Relaxed crystal structures

Mg5Pd6Si (Cmmm), relaxed in r2SCAN:
{"group": "Cmmm", "cell": {"a": 4.459, "b": 13.365, "c": 6.158}, "sites": [["Mg", "2a", 0, 0, 0], ["Mg", "4i", 0, 0.3305, 0], ["Mg", "4j", 0, 0.3287, 0.5], ["Pd", "4l", 0, 0.5, 0.2667], ["Pd", "8n", 0, 0.1563, 0.2605], ["Si", "2d", 0, 0, 0.5]]}

Mg3Pd4P (P4/nmm), relaxed in r2SCAN:
{"group": "P4/nmm", "origin": 1, "cell": {"a": 4.445, "c": 12.763}, "sites": [["P", "2c", 0, 0.5, 0.0459], ["Pd", "4f", 0, 0, 0.1143], ["Pd", "4f", 0, 0, 0.3732], ["Mg", "2c", 0, 0.5, 0.2541], ["Mg", "2c", 0, 0.5, 0.7575], ["Mg", "2c", 0, 0.5, 0.5014]]}

Mg3Pd4Si (P4/mmm), relaxed in r2SCAN:
{"group": "P4/mmm", "cell": {"a": 3.047, "c": 13.163}, "sites": [["Mg", "1a", 0, 0, 0], ["Mg", "2g", 0, 0, 0.2549], ["Pd", "2h", 0.5, 0.5, 0.1284], ["Pd", "2h", 0.5, 0.5, 0.3953], ["Si", "1b", 0, 0, 0.5]]}

Mg3Rh2Pd2Bi (P4/nmm), relaxed in r2SCAN:
{"group": "P4/nmm", "origin": 1, "cell": {"a": 4.254, "c": 15.912}, "sites": [["Bi", "2c", 0, 0.5, 0.08], ["Rh", "4f", 0, 0, 0.1827], ["Pd", "4f", 0, 0, 0.3933], ["Mg", "2c", 0, 0.5, 0.2877], ["Mg", "2c", 0, 0.5, 0.7192], ["Mg", "2c", 0, 0.5, 0.5006]]}

Mg3Rh2Pd2Pb (P4/mmm), relaxed in r2SCAN:
{"group": "P4/mmm", "cell": {"a": 3.229, "c": 12.4}, "sites": [["Mg", "1a", 0, 0, 0], ["Mg", "2g", 0, 0, 0.2446], ["Rh", "2h", 0.5, 0.5, 0.3679], ["Pd", "2h", 0.5, 0.5, 0.1221], ["Pb", "1b", 0, 0, 0.5]]}

Mg5Pd6Bi (P4/mmm), relaxed in r2SCAN:
{"group": "P4/mmm", "cell": {"a": 3.224, "c": 19.197}, "sites": [["Mg", "1a", 0, 0, 0], ["Mg", "2g", 0, 0, 0.1591], ["Mg", "2g", 0, 0, 0.319], ["Pd", "2h", 0.5, 0.5, 0.0793], ["Pd", "2h", 0.5, 0.5, 0.2379], ["Pd", "2h", 0.5, 0.5, 0.3951], ["Bi", "1b", 0, 0, 0.5]]}

Mg5RhPd5Bi (P4/nmm), relaxed in r2SCAN:
{"group": "P4/nmm", "origin": 1, "cell": {"a": 4.545, "c": 19.076}, "sites": [["Bi", "2a", 0, 0, 0], ["Rh", "2c", 0, 0.5, 0.0989], ["Pd", "2c", 0, 0.5, 0.8967], ["Mg", "4f", 0, 0, 0.1777], ["Pd", "2c", 0, 0.5, 0.2598], ["Pd", "2c", 0, 0.5, 0.7397], ["Mg", "4f", 0, 0, 0.3397], ["Pd", "2c", 0, 0.5, 0.4203], ["Pd", "2c", 0, 0.5, 0.5802], ["Mg", "2b", 0, 0, 0.5]]}

Mg5RhPd5Pb (P4/nmm), relaxed in r2SCAN:
{"group": "P4/nmm", "origin": 1, "cell": {"a": 4.517, "c": 19.087}, "sites": [["Pb", "2a", 0, 0, 0], ["Rh", "2c", 0, 0.5, 0.093], ["Pd", "2c", 0, 0.5, 0.9008], ["Mg", "4f", 0, 0, 0.1759], ["Pd", "2c", 0, 0.5, 0.2579], ["Pd", "2c", 0, 0.5, 0.7415], ["Mg", "4f", 0, 0, 0.3384], ["Pd", "2c", 0, 0.5, 0.4194], ["Pd", "2c", 0, 0.5, 0.5806], ["Mg", "2b", 0, 0, 0.5]]}

Mg4Pd7Bi (P4/nmm), relaxed in PBEsol:
{"group": "P4/nmm", "origin": 1, "cell": {"a": 4.132, "c": 23.484}, "sites": [["Bi", "2c", 0, 0.5, 0.0445], ["Pd", "4f", 0, 0, 0.1201], ["Mg", "2c", 0, 0.5, 0.1998], ["Pd", "2c", 0, 0.5, 0.8029], ["Pd", "4f", 0, 0, 0.2756], ["Mg", "2c", 0, 0.5, 0.3488], ["Mg", "2c", 0, 0.5, 0.6514], ["Pd", "4f", 0, 0, 0.4246], ["Mg", "2c", 0, 0.5, 0.5]]}

Mg5RhPd5Bi (Pmmm), relaxed in r2SCAN:
{"group": "Pmmm", "cell": {"a": 6.437, "b": 3.211, "c": 19.085}, "sites": [["Bi", "2i", 0.2475, 0, 0], ["Rh", "2r", 0, 0.5, 0.0943], ["Pd", "2t", 0.5, 0.5, 0.106], ["Mg", "4w", 0.2414, 0, 0.1776], ["Pd", "2r", 0, 0.5, 0.2606], ["Pd", "2t", 0.5, 0.5, 0.2594], ["Mg", "4w", 0.2514, 0, 0.3397], ["Pd", "2r", 0, 0.5, 0.4198], ["Pd", "2t", 0.5, 0.5, 0.4204], ["Mg", "2j", 0.2491, 0, 0.5]]}

Mg5RhPd5Bi (Pmma), relaxed in r2SCAN:
{"group": "Pmma", "cell": {"a": 6.389, "b": 3.221, "c": 19.145}, "sites": [["Bi", "2a", 0, 0, 0], ["Rh", "2f", 0.25, 0.5, 0.0992], ["Pd", "2f", 0.25, 0.5, 0.897], ["Mg", "4i", 0.006, 0, 0.1775], ["Pd", "2f", 0.25, 0.5, 0.2605], ["Pd", "2f", 0.25, 0.5, 0.7407], ["Mg", "4i", 0.9989, 0, 0.3396], ["Pd", "2f", 0.25, 0.5, 0.4198], ["Pd", "2f", 0.25, 0.5, 0.5797], ["Mg", "2c", 0, 0, 0.5]]}

Mg5RhPd5Pb (P4/mmm), relaxed in r2SCAN:
{"group": "P4/mmm", "cell": {"a": 4.519, "c": 19.062}, "sites": [["Pb", "2f", 0, 0.5, 0], ["Rh", "2g", 0, 0, 0.0927], ["Pd", "2h", 0.5, 0.5, 0.0987], ["Mg", "4i", 0, 0.5, 0.1754], ["Pd", "2g", 0, 0, 0.2573], ["Pd", "2h", 0.5, 0.5, 0.2585], ["Mg", "4i", 0, 0.5, 0.3381], ["Pd", "2g", 0, 0, 0.4191], ["Pd", "2h", 0.5, 0.5, 0.4194], ["Mg", "2e", 0, 0.5, 0.5]]}

Mg5RhPd5Pb (Cmmm), relaxed in r2SCAN:
{"group": "Cmmm", "cell": {"a": 6.515, "b": 6.275, "c": 19.054}, "sites": [["Pb", "4e", 0.25, 0.25, 0], ["Rh", "4k", 0, 0, 0.0925], ["Pd", "4l", 0, 0.5, 0.0988], ["Mg", "8m", 0.25, 0.25, 0.1753], ["Pd", "4k", 0, 0, 0.2571], ["Pd", "4l", 0, 0.5, 0.2584], ["Mg", "8m", 0.25, 0.25, 0.3381], ["Pd", "4k", 0, 0, 0.4191], ["Pd", "4l", 0, 0.5, 0.4194], ["Mg", "4f", 0.25, 0.25, 0.5]]}

Mg5RhPd5Pb (I-4m2), relaxed in r2SCAN:
{"group": "I-4m2", "cell": {"a": 4.406, "c": 19.965}, "sites": [["Pb", "2a", 0, 0, 0], ["Mg", "2b", 0, 0, 0.5], ["Rh", "2c", 0, 0.5, 0.25], ["Pd", "2d", 0, 0.5, 0.75], ["Pd", "4f", 0, 0.5, 0.0912], ["Pd", "4f", 0, 0.5, 0.9103], ["Mg", "4e", 0, 0, 0.1725], ["Mg", "4e", 0, 0, 0.3285]]}

Mg5RhPd5Pb (P4/mmm), relaxed in r2SCAN:
{"group": "P4/mmm", "cell": {"a": 4.49, "c": 19.362}, "sites": [["Pb", "2f", 0, 0.5, 0], ["Pd", "2g", 0, 0, 0.103], ["Pd", "2h", 0.5, 0.5, 0.1027], ["Mg", "4i", 0, 0.5, 0.1818], ["Rh", "2g", 0, 0, 0.2612], ["Pd", "2h", 0.5, 0.5, 0.2611], ["Mg", "4i", 0, 0.5, 0.3386], ["Pd", "2g", 0, 0, 0.42], ["Pd", "2h", 0.5, 0.5, 0.4204], ["Mg", "2e", 0, 0.5, 0.5]]}

Mg5RhPd5Pb (Pmmm), relaxed in r2SCAN:
{"group": "Pmmm", "cell": {"a": 6.361, "b": 3.209, "c": 19.091}, "sites": [["Pb", "2i", 0.251, 0, 0], ["Rh", "2r", 0, 0.5, 0.0924], ["Pd", "2t", 0.5, 0.5, 0.1011], ["Mg", "4w", 0.2433, 0, 0.1756], ["Pd", "2r", 0, 0.5, 0.2584], ["Pd", "2t", 0.5, 0.5, 0.2578], ["Mg", "4w", 0.2509, 0, 0.3384], ["Pd", "2r", 0, 0.5, 0.4192], ["Pd", "2t", 0.5, 0.5, 0.4196], ["Mg", "2j", 0.2498, 0, 0.5]]}
